Relaxed structures: Fm-3m ZrB12(100) on P4/mmm TiAl(001)

4 cells of ZrB12(100) on 13 of TiAl(001), with [01-1] along [320]; the film is strained by −3.2% and −3.2% in the plane and +1.8% along its normal. The learned potential PET-MAD placed the film on the substrate, for up to three pairs of terminations. DFT then relaxed up to 6 Å on each side of the interface, with the rest of the substrate held and the rest of the film rigid, and the same atoms of each slab alone.

The interface (39 Al, 144 B, 39 Ti and 12 Zr atoms), relaxed in r2SCAN+rVV10:
234
Lattice="-8.4186 -5.6124 0 5.6124 -8.4186 0 0 0 35.84" pbc="T T F"
Al -1.406 -12.627 7.037
Al -4.212 -9.821 7.037
Al -1.406 -9.821 7.037
Al 1.4 -9.821 7.037
Al -7.018 -7.015 7.037
Al -4.212 -7.015 7.037
Al -1.406 -7.015 7.037
Al 1.4 -7.015 7.037
Al 4.207 -7.015 7.037
Al -4.212 -4.209 7.037
Al -1.406 -4.209 7.037
Al 1.4 -4.209 7.037
Al -1.406 -1.402 7.037
Ti -2.808 -11.225 8.949
Ti -0.002 -11.225 8.949
Ti -5.614 -8.419 8.949
Ti -2.808 -8.419 8.949
Ti -0.002 -8.419 8.949
Ti 2.805 -8.419 8.949
Ti -5.614 -5.612 8.949
Ti -2.808 -5.612 8.949
Ti -0.002 -5.612 8.949
Ti 2.805 -5.612 8.949
Ti -2.808 -2.806 8.949
Ti -0.002 -2.806 8.949
Ti -0.001 0 8.949
Al -1.405 -12.628 10.988
Al -4.211 -9.822 10.988
Al -1.405 -9.822 10.988
Al 1.402 -9.822 10.988
Al -7.017 -7.016 10.988
Al -4.211 -7.016 10.988
Al -1.405 -7.016 10.988
Al 1.402 -7.016 10.988
Al 4.208 -7.016 10.988
Al -4.211 -4.209 10.988
Al -1.405 -4.209 10.988
Al 1.402 -4.209 10.988
Al -1.405 -1.403 10.988
Ti -5.596 -5.616 12.931
Ti -2.789 -11.204 12.982
Ti 0.02 -11.22 12.983
Ti -5.585 -8.467 12.97
Ti 2.777 -8.46 13.023
Ti -2.858 -8.393 12.952
Ti 5.599 -8.403 12.967
Ti -0.007 -5.599 12.999
Ti -2.782 -2.771 13.014
Ti -0.074 -8.403 13.095
Ti 2.788 -5.681 13.085
Ti -2.785 -5.569 13.079
Ti 0.038 -2.808 13.084
Al -6.866 -6.868 14.788
Al -1.488 -9.885 14.92
Al 4.383 -7.034 14.91
Al -4.336 -4.202 14.905
Al -1.39 -12.629 15.13
Al 1.365 -9.867 15.072
Al -4.205 -9.819 15.082
Al -4.253 -7.072 15.084
Al 1.257 -7.109 15.072
Al -1.528 -6.954 15.08
Al 1.457 -4.332 15.102
Al -1.265 -4.148 15.118
Al -1.462 -1.324 15.13
Ti -3.036 -5.267 16.838
Ti 0.536 -2.27 16.801
Ti -0.408 -8.594 16.888
Ti 3.009 -6.155 16.859
Ti 0.387 -11.456 17.196
Ti -2.659 -10.919 17.196
Ti -5.715 -5.954 17.263
Ti 4.999 -8.137 17.433
Ti -5.809 -9.163 17.486
Ti -3.166 -8.064 17.582
Ti -1.657 -2.866 17.581
Ti 0.152 -5.371 17.684
Ti 2.142 -9.157 17.76
B -4.413 -10.331 18.503
B -0.967 -10.305 18.473
B -7.436 -6.211 18.516
B -3.432 -3.313 18.515
B -0.387 -7.473 18.635
B 3.121 -7.414 18.645
B -3.685 -6.168 18.626
B 0.446 -3.363 18.614
B -4.026 -11.932 18.794
B -4.412 -4.638 18.758
B -1.493 -8.776 18.942
B -6.82 -7.697 18.888
B 2.602 -5.741 18.907
B -2.581 -4.804 18.916
B -0.166 -1.746 18.903
B 0.183 -9.147 18.953
B -1.21 -11.545 19.634
B -4.353 -9.161 19.739
B -7.21 -4.982 19.662
B -3.961 -7.287 19.824
B -3.028 -2.212 19.774
B -2.768 -12.198 19.88
B 2.97 -8.537 19.891
B -5.553 -7.981 19.947
B -0.178 -6.354 19.854
B 0.203 -4.421 19.892
B -5.655 -4.349 19.864
B -1.496 -1.465 19.876
B 1.45 -9.343 20.018
B -2.781 -8.498 19.991
B 1.381 -5.643 20.031
B -1.364 -5.111 20.018
B -2.776 -13.409 21.175
B -0.009 -11.524 21.151
B -2.308 -11.052 21.158
B 1.413 -10.632 21.198
B -3.281 -9.688 21.188
B -5.565 -9.194 21.213
B 4.238 -8.707 21.197
B -2.775 -7.285 21.237
B -5.13 -6.814 21.192
B 0.925 -6.831 21.238
B -1.389 -6.377 21.236
B -6.094 -5.444 21.173
B -0.928 -3.957 21.239
B -1.888 -2.602 21.203
B 1.852 -8.203 21.26
B 1.428 -4.434 21.251
Zr -0.677 -8.906 21.417
Zr 3.502 -6.182 21.383
Zr -3.505 -4.733 21.387
Zr 0.707 -1.928 21.443
B -2.585 -12.215 22.488
B -1.149 -11.224 22.452
B -4.427 -9.468 22.479
B 1.605 -9.412 22.508
B -2.997 -8.49 22.505
B 3.055 -8.433 22.501
B -5.378 -7.998 22.501
B -3.954 -7.023 22.486
B -0.235 -6.62 22.509
B 1.208 -5.652 22.514
B -7.246 -5.255 22.465
B -1.196 -5.169 22.499
B -5.816 -4.268 22.494
B 0.248 -4.204 22.504
B -3.049 -2.437 22.489
B -1.606 -1.454 22.502
B -3.703 -11.988 23.725
B -4.66 -10.549 23.724
B -0.934 -10.136 23.727
B 0.507 -9.182 23.725
B -1.892 -8.697 23.728
B -6.509 -7.779 23.725
B -0.45 -7.742 23.724
B 3.275 -7.33 23.727
B -7.466 -6.339 23.724
B -3.74 -5.927 23.727
B 2.317 -5.891 23.728
B -2.3 -4.973 23.725
B -4.698 -4.488 23.728
B -3.257 -3.533 23.724
B 0.469 -3.121 23.727
B -0.489 -1.682 23.728
Zr -1.391 -12.438 24.954
B -3.501 -10.801 25.007
B 0.281 -10.35 24.991
B -2.131 -9.871 24.994
Zr 2.818 -9.631 24.954
Zr -4.197 -8.228 24.954
B 0.708 -7.995 25.007
B -1.618 -7.527 25.009
B 4.49 -7.544 24.991
B 2.078 -7.065 24.994
B -6.307 -6.592 25.007
B -2.525 -6.141 24.991
B -4.938 -5.662 24.994
Zr 0.012 -5.422 24.954
B 2.592 -4.72 25.009
B -2.098 -3.785 25.007
B -4.424 -3.317 25.009
B 1.684 -3.335 24.991
B -0.728 -2.855 24.994
B -0.215 -0.511 25.009
B -0.935 -10.163 26.224
B 3.275 -7.357 26.224
B -3.741 -5.954 26.224
B 0.469 -3.148 26.224
B -3.697 -12 26.284
B -4.662 -10.556 26.305
B 0.512 -9.193 26.284
B -1.9 -8.712 26.285
B -6.503 -7.79 26.284
B -0.452 -7.749 26.305
B -7.468 -6.346 26.305
B 2.309 -5.905 26.285
B -2.294 -4.984 26.284
B -4.706 -4.502 26.285
B -3.258 -3.54 26.305
B -0.497 -1.696 26.285
B -1.165 -11.31 27.402
B 3.044 -8.504 27.402
B -3.972 -7.101 27.402
B 0.238 -4.294 27.402
B -2.626 -12.235 27.573
B -4.459 -9.541 27.643
B 1.584 -9.429 27.573
B -2.977 -8.516 27.576
B -5.432 -8.026 27.573
B -0.25 -6.735 27.643
B 1.233 -5.71 27.576
B -7.266 -5.332 27.643
B -1.222 -5.219 27.573
B -5.783 -4.306 27.576
B -3.056 -2.525 27.643
B -1.574 -1.5 27.576
Zr -0.696 -8.975 28.445
Zr 3.513 -6.169 28.445
Zr -3.502 -4.766 28.445
Zr 0.707 -1.96 28.445
B -2.984 -13.435 28.71
B 1.225 -10.628 28.71
B -3.111 -9.769 28.702
B -5.79 -9.225 28.71
B 1.098 -6.963 28.702
B -1.581 -6.419 28.71
B -5.917 -5.56 28.702
B -1.708 -2.754 28.702
B -0.252 -11.47 28.869
B -2.073 -11.109 28.87
B 3.957 -8.664 28.869
B 2.137 -8.303 28.87
B -3.058 -7.26 28.869
B -4.879 -6.9 28.87
B 1.151 -4.454 28.869
B -0.67 -4.094 28.87

The strained slab of Fm-3m ZrB12(100) alone (144 B and 12 Zr atoms), relaxed in r2SCAN+rVV10:
156
Lattice="-8.4186 -5.6124 0 5.6124 -8.4186 0 0 0 23.04" pbc="T T F"
B -3.569 -11.971 6.535
B -4.753 -10.885 6.516
B -0.869 -9.707 6.499
B 0.641 -9.165 6.535
B -2.054 -8.626 6.533
B -0.544 -8.079 6.516
B -6.375 -7.762 6.535
B 3.34 -6.9 6.5
B -7.559 -6.676 6.516
B 2.155 -5.819 6.533
B -3.676 -5.497 6.499
B -2.166 -4.956 6.535
B -4.861 -4.416 6.533
B -3.35 -3.87 6.516
B 0.534 -2.691 6.499
B -0.651 -1.61 6.533
B -2.301 -12.22 7.456
B 1.908 -9.414 7.456
B -3.32 -8.367 7.454
B -5.107 -8.01 7.456
B 0.889 -5.561 7.454
B -0.898 -5.204 7.456
B -6.127 -4.158 7.454
B -1.917 -1.352 7.454
B -1.127 -10.997 7.574
B -4.494 -9.591 7.582
B 3.082 -8.19 7.574
B -3.933 -6.787 7.574
B -0.285 -6.785 7.582
B -7.3 -5.382 7.582
B 0.276 -3.981 7.574
B -3.091 -2.576 7.582
B -2.826 -13.332 8.847
B 0.004 -11.46 8.847
B -2.35 -10.988 8.847
B 1.383 -10.525 8.847
B -3.262 -9.594 8.847
B -5.632 -9.122 8.847
B 4.214 -8.654 8.847
B 1.859 -8.182 8.847
B -2.802 -7.251 8.847
B -5.156 -6.779 8.847
B 0.947 -6.788 8.847
B -1.423 -6.316 8.847
B -6.068 -5.384 8.847
B 1.407 -4.445 8.847
B -0.947 -3.973 8.847
B -1.859 -2.578 8.847
Zr -0.705 -8.886 9.109
Zr 3.504 -6.08 9.109
Zr -3.511 -4.677 9.109
Zr 0.698 -1.871 9.109
B -2.637 -12.151 10.117
B 1.572 -9.345 10.117
B -2.983 -8.432 10.119
B -5.443 -7.942 10.117
B 1.226 -5.626 10.119
B -1.234 -5.136 10.117
B -5.789 -4.223 10.119
B -1.58 -1.417 10.119
B -1.174 -11.225 10.173
B -4.448 -9.366 10.161
B 3.036 -8.419 10.173
B -3.98 -7.016 10.173
B -0.239 -6.56 10.161
B -7.255 -5.157 10.161
B 0.229 -4.21 10.173
B -3.045 -2.35 10.161
B -3.716 -11.938 11.37
B -4.673 -10.498 11.369
B -0.947 -10.086 11.371
B 0.493 -9.132 11.37
B -1.906 -8.647 11.373
B -6.522 -7.728 11.37
B -0.464 -7.692 11.369
B 3.262 -7.28 11.371
B -7.479 -6.289 11.369
B -3.754 -5.877 11.371
B 2.304 -5.841 11.373
B -2.313 -4.922 11.37
B -4.712 -4.438 11.373
B -3.27 -3.483 11.369
B 0.456 -3.07 11.371
B -0.502 -1.631 11.373
Zr -1.404 -12.387 12.599
B 0.267 -10.3 12.636
B -2.145 -9.82 12.638
Zr 2.805 -9.581 12.599
Zr -4.211 -8.178 12.599
B 4.477 -7.494 12.636
B 2.064 -7.014 12.638
B -2.539 -6.091 12.636
B -4.951 -5.611 12.638
Zr -0.001 -5.372 12.599
B 1.671 -3.284 12.636
B -0.742 -2.805 12.638
B -3.515 -10.751 12.652
B 0.695 -7.944 12.652
B -1.631 -7.476 12.654
B -6.321 -6.541 12.652
B 2.578 -4.67 12.654
B -2.112 -3.735 12.652
B -4.437 -3.267 12.654
B -0.228 -0.461 12.654
B -3.71 -11.949 13.928
B -0.948 -10.113 13.868
B 0.499 -9.143 13.928
B -1.913 -8.661 13.929
B -6.517 -7.74 13.928
B 3.261 -7.307 13.868
B -3.754 -5.904 13.868
B 2.296 -5.855 13.929
B -2.307 -4.934 13.928
B -4.72 -4.452 13.929
B 0.455 -3.097 13.868
B -0.51 -1.646 13.929
B -4.675 -10.505 13.95
B -0.466 -7.699 13.95
B -7.481 -6.296 13.95
B -3.272 -3.49 13.95
B -1.179 -11.259 15.046
B 3.03 -8.453 15.046
B -3.985 -7.05 15.046
B 0.224 -4.244 15.046
B -2.639 -12.185 15.217
B 1.57 -9.378 15.217
B -2.99 -8.465 15.22
B -5.445 -7.975 15.217
B 1.219 -5.659 15.22
B -1.236 -5.169 15.217
B -5.796 -4.256 15.22
B -1.587 -1.45 15.22
B -4.473 -9.49 15.287
B -0.264 -6.684 15.287
B -7.279 -5.281 15.287
B -3.07 -2.475 15.287
Zr -0.709 -8.925 16.089
Zr 3.5 -6.119 16.089
Zr -3.515 -4.716 16.089
Zr 0.694 -1.91 16.089
B -3.125 -9.719 16.347
B 1.085 -6.913 16.347
B -5.931 -5.509 16.347
B -1.721 -2.703 16.347
B -2.998 -13.384 16.354
B 1.212 -10.578 16.354
B -5.804 -9.175 16.354
B -1.595 -6.369 16.354
B -0.266 -11.419 16.513
B -2.086 -11.059 16.515
B 3.944 -8.613 16.513
B 2.123 -8.253 16.515
B -3.072 -7.21 16.513
B -4.892 -6.85 16.515
B 1.138 -4.404 16.513
B -0.683 -4.043 16.515

The interface (39 Al, 144 B, 39 Ti and 12 Zr atoms), relaxed in r2SCAN+rVV10:
234
Lattice="-8.4186 -5.6124 0 5.6124 -8.4186 0 0 0 35.84" pbc="T T F"
Al -1.406 -12.627 6.966
Al -4.212 -9.821 6.966
Al -1.406 -9.821 6.966
Al 1.4 -9.821 6.966
Al -7.018 -7.015 6.966
Al -4.212 -7.015 6.966
Al -1.406 -7.015 6.966
Al 1.4 -7.015 6.966
Al 4.207 -7.015 6.966
Al -4.212 -4.209 6.966
Al -1.406 -4.209 6.966
Al 1.4 -4.209 6.966
Al -1.406 -1.402 6.966
Ti -2.808 -11.225 8.878
Ti -0.002 -11.225 8.878
Ti -5.614 -8.419 8.878
Ti -2.808 -8.419 8.878
Ti -0.002 -8.419 8.878
Ti 2.805 -8.419 8.878
Ti -5.614 -5.612 8.878
Ti -2.808 -5.612 8.878
Ti -0.002 -5.612 8.878
Ti 2.805 -5.612 8.878
Ti -2.808 -2.806 8.878
Ti -0.002 -2.806 8.878
Ti -0.001 0 8.878
Al -1.405 -12.628 10.917
Al -4.211 -9.822 10.917
Al -1.405 -9.822 10.917
Al 1.402 -9.822 10.917
Al -7.017 -7.016 10.917
Al -4.211 -7.016 10.917
Al -1.405 -7.016 10.917
Al 1.402 -7.016 10.917
Al 4.208 -7.016 10.917
Al -4.211 -4.209 10.917
Al -1.405 -4.209 10.917
Al 1.402 -4.209 10.917
Al -1.405 -1.403 10.917
Ti -2.839 -11.221 12.92
Ti -0.033 -11.209 12.941
Ti -5.605 -8.433 12.935
Ti 0.019 -8.423 12.899
Ti 5.581 -8.388 12.927
Ti -5.624 -5.612 12.911
Ti -2.785 -5.629 12.909
Ti -2.823 -2.814 12.92
Ti -0.011 -2.784 12.932
Ti -2.77 -8.434 12.968
Ti 2.781 -8.4 13.003
Ti 0.047 -5.638 13.022
Ti 2.818 -5.632 12.959
Al -4.258 -4.273 14.834
Al -1.428 -12.622 14.932
Al -1.327 -7.082 14.936
Al -7.03 -6.951 14.897
Al -4.185 -7.022 14.887
Al -1.411 -4.186 14.873
Al 1.405 -4.124 14.943
Al -1.447 -1.38 14.935
Al -4.23 -9.822 14.971
Al -1.374 -9.818 14.954
Al 1.381 -9.844 14.961
Al 1.454 -7.064 15.088
Al 4.196 -7.037 15.082
Ti -0.03 -5.544 16.8
Ti -0.042 -11.243 16.912
Ti -2.739 -8.434 16.878
Ti -5.685 -8.227 16.866
Ti -2.644 -5.723 16.905
Ti -5.48 -5.592 16.942
Ti -3.012 -3.179 16.865
Ti -0.19 -2.593 16.889
Ti -2.855 -11.225 17.005
Ti -8.173 -5.544 17.075
Ti 2.803 -5.239 17.203
Ti 2.869 -9.208 17.319
B 1.571 -7.043 17.319
Ti 0.01 -8.403 17.879
B 1.204 -10.376 18.619
B -6.454 -4.536 18.715
B -1.86 -2.438 18.732
B -6.654 -7.278 18.764
B -4.739 -3.795 18.781
B -0.535 -1.269 18.809
B -2.762 -12.559 18.949
B 1.005 -6.178 18.868
B -1.36 -5.666 18.878
B -2.286 -4.227 18.882
B -3.512 -9.244 18.955
B -5.668 -8.878 19.019
B -2.019 -8.205 18.977
B -3.799 -11.135 19.08
Zr 3.086 -7.497 19.292
Zr -3.978 -6.52 19.335
B 2.322 -5.095 19.27
Zr -1.296 -10.599 19.441
Zr 0.255 -3.723 19.419
B 2.556 -9.986 19.764
B -6.32 -5.972 19.991
B 5.27 -8.307 20.062
B 0.693 -7.401 20.135
B -3.623 -4.223 20.139
B 0.631 -1.371 20.147
B -1.664 -12.941 20.232
B 1.192 -11.118 20.217
B -0.74 -8.367 20.161
B -1.739 -6.902 20.176
B -0.268 -5.934 20.197
B -4.507 -8.719 20.334
B -2.254 -3.156 20.27
B -3.521 -10.123 20.435
B 3.484 -5.502 20.462
B 2.485 -4.053 20.508
B 2.748 -9.03 21.277
B 4.23 -8.111 21.427
B 1.761 -7.605 21.436
B -5.297 -6.174 21.404
B -1.43 -11.88 21.527
B 0.048 -10.899 21.483
B -0.932 -9.428 21.51
B -4.27 -7.581 21.509
B -2.791 -6.667 21.487
B -3.816 -5.261 21.455
B -0.105 -4.838 21.504
B -1.101 -3.367 21.512
B 0.386 -2.388 21.502
B -2.383 -10.407 21.584
B 3.239 -6.669 21.585
B 1.331 -3.848 21.626
Zr -0.545 -7.117 22.599
Zr -4.716 -9.948 22.719
B 3.853 -9.268 22.722
B 1.642 -8.832 22.717
B -0.248 -12.061 22.793
B -2.623 -11.627 22.798
B 0.232 -9.719 22.78
B -2.131 -9.204 22.797
B -3.07 -7.837 22.779
B -5.477 -7.331 22.763
B 4.439 -6.973 22.788
B 1.992 -6.468 22.783
Zr -7.539 -5.738 22.754
B -2.641 -5.492 22.773
B -4.991 -5.051 22.761
B 1.075 -5.084 22.801
B -1.262 -4.577 22.79
B 1.561 -2.632 22.814
B -0.795 -2.201 22.787
Zr -3.342 -2.981 22.938
B -1.471 -11.855 24.071
B -0.032 -10.895 24.073
B -2.43 -10.415 24.071
B -0.989 -9.455 24.074
B 2.739 -9.049 24.071
B 4.177 -8.089 24.073
B -4.277 -7.646 24.071
B 1.78 -7.608 24.071
B -2.839 -6.686 24.073
B 3.22 -6.649 24.074
B -5.236 -6.205 24.071
B -3.795 -5.246 24.074
B -0.068 -4.84 24.071
B 1.371 -3.88 24.073
B -1.027 -3.399 24.071
B 0.414 -2.439 24.074
B -1.697 -12.99 25.28
B 1.055 -11.113 25.308
B -3.513 -10.198 25.308
B 2.513 -10.184 25.28
B -4.503 -8.781 25.28
B -0.762 -8.32 25.282
B 5.265 -8.306 25.308
B 0.696 -7.392 25.308
B -1.751 -6.903 25.308
B -6.32 -5.989 25.308
B -0.294 -5.975 25.28
B 3.448 -5.514 25.282
B -3.568 -4.111 25.282
B 2.459 -4.097 25.308
B -2.11 -3.183 25.308
B 0.642 -1.305 25.282
Zr -1.229 -10.654 26.358
Zr 2.981 -7.848 26.358
Zr -4.035 -6.445 26.358
Zr 0.174 -3.639 26.358
B -2.888 -12.764 26.581
B -3.778 -11.35 26.582
B 1.321 -9.958 26.581
B -3.317 -9.031 26.581
B -5.694 -8.555 26.581
B 0.431 -8.543 26.582
B -1.949 -8.07 26.582
B -6.585 -7.14 26.582
B 0.893 -6.225 26.581
B -1.485 -5.749 26.581
B 2.26 -5.264 26.582
B -6.123 -4.822 26.581
B -2.375 -4.334 26.582
B -4.756 -3.861 26.582
B -1.913 -2.016 26.581
B -0.546 -1.055 26.582
B -1.651 -12.759 27.824
B 2.558 -9.953 27.824
B -0.809 -8.551 27.824
B -4.457 -8.549 27.824
B -0.248 -5.743 27.824
B 3.4 -5.745 27.824
B -3.615 -4.342 27.824
B 0.594 -1.536 27.824
B -2.814 -13.986 27.992
B 1.396 -11.18 27.992
B -3.855 -10.129 27.993
B -5.62 -9.777 27.992
B 0.355 -7.323 27.993
B -1.41 -6.971 27.992
B -6.661 -5.92 27.993
B -2.452 -3.114 27.993
B -1.394 -11.461 28.856
B 0.129 -10.933 28.912
B -2.588 -10.381 28.918
B -1.066 -9.849 28.852
B 2.815 -8.655 28.856
B 4.338 -8.127 28.912
B 1.621 -7.575 28.918
B -4.2 -7.252 28.856
B 3.144 -7.043 28.852
B -2.678 -6.723 28.912
B -5.394 -6.171 28.918
B -3.872 -5.639 28.852
B 0.009 -4.445 28.856
B 1.532 -3.917 28.912
B -1.185 -3.365 28.918
B 0.337 -2.833 28.852

The strained slab of Fm-3m ZrB12(100) alone (144 B and 12 Zr atoms), relaxed in r2SCAN+rVV10:
156
Lattice="-8.4186 -5.6124 0 5.6124 -8.4186 0 0 0 23.04" pbc="T T F"
B -3.984 -11.132 6.545
B 1.496 -10.23 6.543
B -3.602 -9.21 6.543
B -5.519 -8.827 6.543
B 2.515 -5.134 6.545
B -2.581 -4.117 6.545
B -4.501 -3.731 6.545
B -2.199 -2.195 6.544
B -3.07 -12.503 6.732
B 0.583 -8.86 6.733
B -2.232 -8.297 6.733
B -6.432 -7.456 6.733
B 1.144 -6.048 6.733
B -1.667 -5.487 6.731
B -5.872 -4.645 6.733
B -0.828 -1.281 6.733
Zr -1.245 -10.683 6.942
Zr 2.966 -7.873 6.936
Zr -4.05 -6.469 6.936
Zr 0.158 -3.667 6.942
B -1.699 -12.95 7.659
B -0.791 -8.412 7.656
B 5.234 -8.329 7.661
B 0.696 -7.421 7.661
B -1.782 -6.925 7.66
B -6.32 -6.018 7.661
B -0.296 -5.935 7.659
B 0.612 -1.397 7.657
B 1.05 -11.139 7.957
B -3.54 -10.221 7.957
B 2.508 -10.156 7.952
B -4.508 -8.753 7.951
B 3.421 -5.592 7.951
B -3.594 -4.189 7.952
B 2.453 -4.124 7.957
B -2.137 -3.206 7.957
B -1.5 -11.956 9.083
B -0.1 -10.909 9.109
B -2.39 -10.451 9.109
B -0.99 -9.405 9.082
B 2.736 -9.016 9.114
B 4.241 -8.129 9.08
B -4.279 -7.613 9.114
B 1.688 -7.618 9.081
B -2.774 -6.726 9.08
B 3.193 -6.731 9.114
B -5.328 -6.215 9.081
B -3.822 -5.328 9.114
B -0.096 -4.941 9.083
B 1.303 -3.894 9.108
B -0.987 -3.436 9.109
B 0.414 -2.389 9.082
Zr -4.752 -9.978 10.29
Zr -3.348 -2.963 10.29
B -0.317 -12.107 10.377
B -2.649 -11.642 10.377
B 0.159 -9.719 10.377
B -2.169 -9.251 10.377
B 3.931 -9.274 10.378
B 1.535 -8.796 10.378
B -3.085 -7.871 10.378
B -5.481 -7.393 10.378
B 4.394 -6.952 10.379
B 2.001 -6.472 10.379
B -2.621 -5.55 10.379
B -5.014 -5.069 10.379
B 1.086 -5.091 10.377
B -1.246 -4.627 10.377
B 1.562 -2.704 10.378
B -0.766 -2.236 10.377
Zr -0.542 -7.171 10.609
Zr -7.557 -5.768 10.607
B -1.485 -11.881 11.673
B -0.047 -10.92 11.676
B -2.444 -10.44 11.673
B -1.003 -9.48 11.676
B 2.724 -9.074 11.673
B 4.162 -8.114 11.676
B -4.291 -7.671 11.673
B 1.765 -7.634 11.673
B -2.853 -6.711 11.676
B 3.206 -6.674 11.676
B -5.25 -6.23 11.673
B -3.81 -5.271 11.676
B -0.082 -4.865 11.673
B 1.356 -3.905 11.676
B -1.041 -3.424 11.673
B 0.4 -2.465 11.676
B -1.711 -13.016 12.883
B 1.041 -11.138 12.911
B -3.528 -10.223 12.911
B 2.498 -10.209 12.883
B -4.518 -8.806 12.883
B -0.776 -8.345 12.884
B 5.25 -8.332 12.911
B 0.681 -7.417 12.911
B -1.765 -6.928 12.911
B -6.334 -6.014 12.911
B -0.308 -6 12.883
B 3.433 -5.539 12.884
B -3.582 -4.136 12.884
B 2.444 -4.122 12.911
B -2.125 -3.208 12.911
B 0.627 -1.33 12.884
Zr -1.243 -10.68 13.961
Zr 2.966 -7.873 13.961
Zr -4.05 -6.47 13.961
Zr 0.16 -3.664 13.961
B -2.902 -12.789 14.184
B -3.793 -11.375 14.185
B 1.307 -9.983 14.184
B -3.331 -9.056 14.184
B -5.709 -8.58 14.184
B 0.416 -8.569 14.185
B -1.964 -8.095 14.184
B -6.599 -7.165 14.185
B 0.878 -6.25 14.184
B -1.499 -5.774 14.184
B 2.245 -5.289 14.184
B -6.137 -4.847 14.184
B -2.39 -4.359 14.185
B -4.77 -3.886 14.184
B -1.928 -2.041 14.184
B -0.561 -1.08 14.184
B -1.665 -12.784 15.427
B 2.544 -9.978 15.427
B -4.472 -8.575 15.427
B -0.824 -8.577 15.427
B -0.262 -5.768 15.427
B 3.385 -5.77 15.427
B -3.63 -4.367 15.427
B 0.579 -1.561 15.427
B 1.381 -11.205 15.595
B -3.869 -10.154 15.596
B 5.59 -8.399 15.595
B 0.34 -7.348 15.596
B -1.425 -6.996 15.595
B -6.675 -5.945 15.596
B 2.784 -4.19 15.595
B -2.466 -3.139 15.596
B -1.409 -11.486 16.459
B 0.114 -10.958 16.515
B -2.603 -10.406 16.52
B -1.08 -9.874 16.455
B 2.801 -8.68 16.459
B 4.323 -8.152 16.515
B 1.607 -7.6 16.52
B -4.215 -7.277 16.459
B 3.129 -7.068 16.455
B -2.692 -6.749 16.515
B -5.409 -6.197 16.52
B -3.887 -5.665 16.455
B -0.006 -4.471 16.459
B 1.517 -3.942 16.515
B -1.2 -3.39 16.52
B 0.323 -2.858 16.455
